Relaxed structures: P63/mmc AlTi4N3(0001) on Fd-3m Si(111)

7 cells of AlTi4N3(0001) on 4 of Si(111), with [41-50] along [10-1]; the film is strained by −2.5% and −2.5% in the plane and +1.7% along its normal. The learned potential PET-MAD placed the film on the substrate, for up to three pairs of terminations. DFT then relaxed up to 6 Å on each side of the interface, with the rest of the substrate held and the rest of the film rigid, and the same atoms of each slab alone.

The interface (7 Al, 4 H, 21 N, 64 Si and 28 Ti atoms), relaxed in r2SCAN+rVV10:
124
Lattice="7.6806 0 0 -3.8403 6.6516 0 0 0 50.4" pbc="T T F"
H 0.012 0.006 7.398
H 3.852 0.006 7.398
H -1.909 3.332 7.398
H 1.932 3.332 7.398
Si 0.009 0.004 8.892
Si 3.849 0.004 8.892
Si -1.912 3.33 8.892
Si 1.929 3.33 8.892
Si 1.928 1.111 9.648
Si 5.768 1.111 9.648
Si 0.008 4.437 9.648
Si 3.848 4.437 9.648
Si 1.929 1.112 11.997
Si 5.77 1.112 11.997
Si 0.009 4.438 11.997
Si 3.85 4.438 11.997
Si 0.01 2.22 12.776
Si 3.85 2.22 12.776
Si -1.911 5.546 12.776
Si 1.93 5.546 12.776
Si 0 2.217 15.123
Si 3.84 2.217 15.123
Si -1.92 5.543 15.123
Si 1.92 5.543 15.123
Si 0 0 15.907
Si 3.84 0 15.907
Si -1.92 3.326 15.907
Si 1.92 3.326 15.907
Si 0 0 18.259
Si 3.84 0 18.259
Si -1.92 3.326 18.259
Si 1.92 3.326 18.259
Si 1.92 1.109 19.043
Si 5.76 1.109 19.043
Si 0 4.434 19.043
Si 3.84 4.434 19.043
Si 1.92 1.109 21.394
Si 5.76 1.109 21.394
Si 0 4.434 21.394
Si 3.84 4.434 21.394
Si 0 2.217 22.178
Si 3.84 2.217 22.178
Si -1.92 5.543 22.178
Si 1.92 5.543 22.178
Si 0 2.217 24.53
Si 3.84 2.217 24.53
Si -1.92 5.543 24.53
Si 1.92 5.543 24.53
Si 0 0 25.314
Si 3.84 0 25.314
Si -1.92 3.326 25.314
Si 1.92 3.326 25.314
Si 5.76 3.324 27.692
Si 1.949 3.399 27.671
Si 0.05 6.586 27.671
Si 3.76 6.639 27.671
Si 1.92 1.107 28.037
Si 5.713 1.142 28.566
Si -0.008 4.375 28.565
Si 3.893 4.456 28.564
Si 1.918 1.108 30.272
Si 5.545 1.159 30.995
Si 0.054 4.221 30.993
Si 3.991 4.591 30.991
Si 1.917 5.539 31.267
Si 0.074 1.801 31.386
Si 3.443 2.358 31.385
Si -1.603 5.815 31.384
Ti 1.917 1.107 33.34
Ti 6.809 0.186 33.369
Ti 2.514 3.983 33.37
Ti 0.271 5.803 33.37
Ti 4.679 2.031 33.508
Ti -0.263 3.035 33.509
Ti -2.5 4.904 33.509
N 3.564 0.776 34.585
N 6.337 1.736 34.626
N 1.381 2.697 34.587
N 4.094 3.616 34.625
N -0.838 4.619 34.625
N 1.918 5.541 34.617
N -3.032 6.496 34.586
Ti 5.215 0.476 35.819
Ti 0.276 1.403 35.82
Ti 2.997 2.379 35.82
Ti 5.758 3.322 35.84
Ti 0.814 4.274 35.82
Ti 3.564 5.217 35.82
Ti -1.357 6.186 35.821
N 6.855 0.156 37.098
N 1.917 1.105 37.102
N 4.654 2.052 37.1
N -0.272 3.002 37.1
N 2.467 3.955 37.098
N -2.471 4.913 37.099
N 0.27 5.856 37.098
Ti 3.561 0.788 38.365
Ti 6.305 1.738 38.365
Ti 1.367 2.688 38.365
Ti 4.11 3.639 38.365
Ti -0.827 4.589 38.365
Ti 1.916 5.539 38.365
Ti -3.022 6.489 38.365
N 5.209 0.474 39.584
N 0.272 1.424 39.584
N 3.015 2.374 39.584
N 5.758 3.325 39.584
N 0.82 4.275 39.584
N 3.563 5.225 39.584
N -1.374 6.175 39.584
Ti 6.857 0.157 40.764
Ti 1.919 1.107 40.764
Ti 4.662 2.057 40.764
Ti -0.275 3.007 40.764
Ti 2.468 3.957 40.764
Ti -2.47 4.908 40.764
Ti 0.273 5.858 40.764
Al 3.57 0.789 43.006
Al 6.313 1.739 43.006
Al 1.376 2.689 43.006
Al 4.119 3.64 43.006
Al -0.819 4.59 43.006
Al 1.924 5.54 43.006
Al -3.013 6.49 43.006

The strained slab of P63/mmc AlTi4N3(0001) alone (7 Al, 21 N and 28 Ti atoms), relaxed in r2SCAN+rVV10:
56
Lattice="7.6806 0 0 -3.8403 6.6516 0 0 0 23.04" pbc="T T F"
Ti 6.859 0.153 6.762
Ti 1.921 1.103 6.762
Ti 4.664 2.053 6.762
Ti -0.274 3.003 6.762
Ti 2.47 3.954 6.761
Ti -2.468 4.904 6.761
Ti 0.275 5.854 6.761
N 3.566 0.787 7.908
N 6.309 1.737 7.908
N 1.371 2.688 7.908
N 4.114 3.638 7.908
N -0.823 4.588 7.908
N 1.92 5.538 7.908
N -3.018 6.489 7.908
Ti 5.212 0.471 9.133
Ti 0.275 1.421 9.133
Ti 3.018 2.371 9.133
Ti 5.761 3.321 9.133
Ti 0.823 4.272 9.133
Ti 3.566 5.222 9.133
Ti -1.371 6.172 9.133
N 6.857 0.154 10.417
N 1.919 1.105 10.417
N 4.663 2.055 10.417
N -0.275 3.005 10.417
N 2.468 3.955 10.417
N -2.469 4.905 10.417
N 0.274 5.856 10.417
Ti 3.564 0.787 11.676
Ti 6.307 1.737 11.676
Ti 1.37 2.688 11.676
Ti 4.113 3.638 11.676
Ti -0.825 4.588 11.676
Ti 1.918 5.538 11.676
Ti -3.019 6.488 11.676
N 5.212 0.473 12.895
N 0.274 1.423 12.895
N 3.018 2.373 12.895
N 5.761 3.324 12.895
N 0.823 4.274 12.895
N 3.566 5.224 12.895
N -1.371 6.174 12.895
Ti 6.859 0.156 14.076
Ti 1.922 1.106 14.076
Ti 4.665 2.056 14.076
Ti -0.273 3.006 14.076
Ti 2.471 3.957 14.076
Ti -2.467 4.907 14.076
Ti 0.276 5.857 14.076
Al 3.573 0.788 16.317
Al 6.316 1.738 16.317
Al 1.378 2.688 16.317
Al 4.121 3.639 16.317
Al -0.816 4.589 16.317
Al 1.927 5.539 16.317
Al -3.011 6.489 16.317
